Relaxed structures: YAgAl4Ge2

Films of YAgAl4Ge2 with (10-10) faces were cut to different thicknesses. Each has the bulk's composition, and bare surfaces. Indices refer to the conventional cell of the ordered crystal (R-3m). The in-plane lattice was held at the bulk's, and all atoms relaxed.

The (10-10) surface of YAgAl4Ge2 (R-3m), 3.6 Å film, relaxed in r2SCAN:
24
Lattice="4.21 0 0 0 31.0246 0 0 0 15.4254" pbc="T T F"
Ge 2.105 2.188 5.408
Ag 2.105 25.462 5.824
Al 2.105 22.951 6.353
Al 2.105 27.98 6.386
Ge 2.105 18.937 6.655
Al 0 2.326 6.958
Al 2.105 16.475 7.033
Al 2.105 3.958 7.083
Y 2.105 0.007 7.291
Ge 0 29.037 7.254
Al 0 26.356 7.463
Ag 0 5.171 7.713
Y 0 20.683 7.713
Al 0 15.01 7.962
Y 2.105 10.335 8.134
Ge 0 12.329 8.172
Al 2.105 6.383 8.342
Al 2.105 24.892 8.392
Al 0 8.015 8.467
Ge 2.105 22.429 8.771
Al 2.105 13.386 9.039
Al 2.105 18.415 9.073
Ag 2.105 15.904 9.601
Ge 2.105 8.153 10.018

The (10-10) surface of YAgAl4Ge2 (R-3m), 3.6 Å film, relaxed in PBEsol:
24
Lattice="4.2001 0 0 0 30.709 0 0 0 15.4254" pbc="T T F"
Ge 2.1 2.008 5.568
Ag 2.1 25.064 6.16
Ge 2.1 18.973 6.393
Al 2.1 22.542 6.544
Al 2.1 16.513 6.716
Al 2.1 27.583 6.688
Al 0 2.201 7.128
Al 2.1 3.864 7.162
Ge 0 28.652 7.548
Y 2.1 30.617 7.511
Ag 0 5.118 7.713
Al 0 15.042 7.75
Y 0 20.473 7.713
Al 0 25.904 7.675
Y 2.1 10.328 7.915
Ge 0 12.293 7.878
Al 2.1 6.372 8.263
Al 0 8.035 8.298
Al 2.1 13.362 8.738
Al 2.1 24.433 8.71
Al 2.1 18.403 8.882
Ge 2.1 21.973 9.032
Ag 2.1 15.882 9.265
Ge 2.1 8.228 9.857

The (10-10) surface of YAgAl4Ge2 (R-3m), 4.9 Å film, relaxed in r2SCAN:
32
Lattice="4.21 0 0 0 31.0246 0 0 0 16.6381" pbc="T T F"
Al 2.105 23.636 6.243
Ge 2.105 3.095 6.265
Ge 0 11.06 6.448
Ge 2.105 17.854 6.527
Al 2.105 15.383 6.593
Al 2.105 5.521 6.677
Ag 2.105 26.224 6.752
Al 0 13.821 6.945
Y 2.105 9.035 7.095
Al 2.105 12.118 7.285
Ag 0 6.643 7.627
Al 2.105 28.93 7.553
Al 0 3.762 7.656
Al 0 27.178 7.827
Ge 2.105 21.747 7.967
Y 0 19.363 8.077
Y 2.105 1.32 8.561
Ge 0 29.961 8.672
Al 2.105 24.53 8.811
Ag 2.105 14.04 9.011
Al 2.105 16.921 8.982
Al 0 22.778 9.085
Al 0 8.565 9.353
Y 0 11.648 9.543
Al 2.105 6.862 9.693
Ag 0 25.484 9.886
Al 0 5.3 10.045
Al 0 15.162 9.961
Ge 0 2.829 10.111
Ge 2.105 9.623 10.19
Ge 0 17.588 10.373
Al 0 28.072 10.396

The (10-10) surface of YAgAl4Ge2 (R-3m), 4.9 Å film, relaxed in PBEsol:
32
Lattice="4.2001 0 0 0 30.709 0 0 0 16.6381" pbc="T T F"
Ge 2.1 3.016 6.251
Al 2.1 23.444 6.328
Ge 0 10.876 6.511
Ge 2.1 17.794 6.53
Ag 2.1 26.009 6.547
Al 2.1 15.302 6.602
Al 2.1 5.45 6.694
Al 0 13.729 7.049
Y 2.1 8.921 7.079
Al 2.1 11.956 7.332
Ag 0 6.55 7.644
Al 0 3.649 7.658
Al 0 26.573 7.812
Al 2.1 28.456 7.778
Ge 2.1 21.507 7.963
Y 0 19.235 8.103
Y 2.1 1.238 8.535
Ge 0 29.675 8.676
Al 2.1 24.609 8.826
Al 0 22.726 8.86
Ag 2.1 13.923 8.994
Al 2.1 16.824 8.98
Al 0 8.516 9.306
Al 2.1 6.744 9.589
Y 0 11.552 9.56
Al 0 15.023 9.945
Al 0 5.17 10.036
Ge 0 2.678 10.108
Ge 2.1 9.597 10.127
Ag 0 25.172 10.091
Al 0 27.738 10.31
Ge 0 17.456 10.387

The (10-10) surface of YAgAl4Ge2 (R-3m), 6.1 Å film, relaxed in r2SCAN:
40
Lattice="4.21 0 0 0 31.0246 0 0 0 17.8509" pbc="T T F"
Ge 2.105 18.756 6.267
Al 2.105 23.268 6.315
Ag 2.105 25.805 6.425
Al 2.105 16.371 6.534
Ge 2.105 1.851 6.593
Al 2.105 28.381 6.664
Y 2.105 10.395 6.994
Al 2.105 4.221 7.144
Y 0 20.311 7.505
Ge 0 29.485 7.464
Ge 0 12.226 7.619
Al 0 14.777 7.552
Al 0 26.737 7.564
Al 0 8.124 7.82
Al 0 2.552 7.938
Ag 0 5.444 7.916
Ge 2.105 22.142 8.538
Al 2.105 18.137 8.791
Al 2.105 24.664 8.788
Y 2.105 0 8.925
Ag 2.105 15.512 8.925
Al 2.105 6.36 9.063
Al 2.105 12.887 9.06
Ge 2.105 8.883 9.312
Ag 0 25.58 9.935
Al 0 28.473 9.913
Al 0 22.9 10.031
Ge 0 18.799 10.232
Al 0 4.287 10.287
Y 0 10.713 10.346
Al 0 16.248 10.299
Ge 0 1.539 10.387
Al 2.105 26.804 10.707
Y 2.105 20.63 10.857
Al 2.105 2.644 11.187
Al 2.105 14.654 11.317
Ge 2.105 29.173 11.258
Ag 2.105 5.22 11.426
Al 2.105 7.757 11.536
Ge 2.105 12.268 11.584

The (10-10) surface of YAgAl4Ge2 (R-3m), 6.1 Å film, relaxed in PBEsol:
40
Lattice="4.2001 0 0 0 30.709 0 0 0 17.8509" pbc="T T F"
Ge 2.1 18.694 6.371
Ge 2.1 1.718 6.538
Al 2.1 22.889 6.516
Al 2.1 16.28 6.556
Ag 2.1 25.44 6.57
Y 2.1 10.352 6.785
Al 2.1 28.02 6.886
Al 2.1 4.1 7.088
Ge 0 29.269 7.434
Al 0 8.065 7.54
Ge 0 12.109 7.51
Al 0 14.671 7.534
Ag 0 5.387 7.735
Y 0 20.196 7.694
Al 0 26.38 7.711
Al 0 2.412 7.94
Ge 2.1 21.901 8.819
Y 2.1 0 8.925
Al 2.1 6.293 8.896
Ag 2.1 15.354 8.925
Al 2.1 17.993 8.881
Ge 2.1 8.808 9.032
Al 2.1 12.716 8.97
Al 2.1 24.416 8.955
Al 0 28.297 9.911
Al 0 4.329 10.14
Ag 0 25.322 10.116
Y 0 10.513 10.157
Al 0 16.038 10.317
Ge 0 18.6 10.341
Al 0 22.644 10.311
Ge 0 1.44 10.417
Al 2.1 26.609 10.763
Al 2.1 2.689 10.965
Y 2.1 20.357 11.066
Ag 2.1 5.269 11.281
Al 2.1 7.82 11.335
Al 2.1 14.429 11.295
Ge 2.1 28.991 11.313
Ge 2.1 12.015 11.48
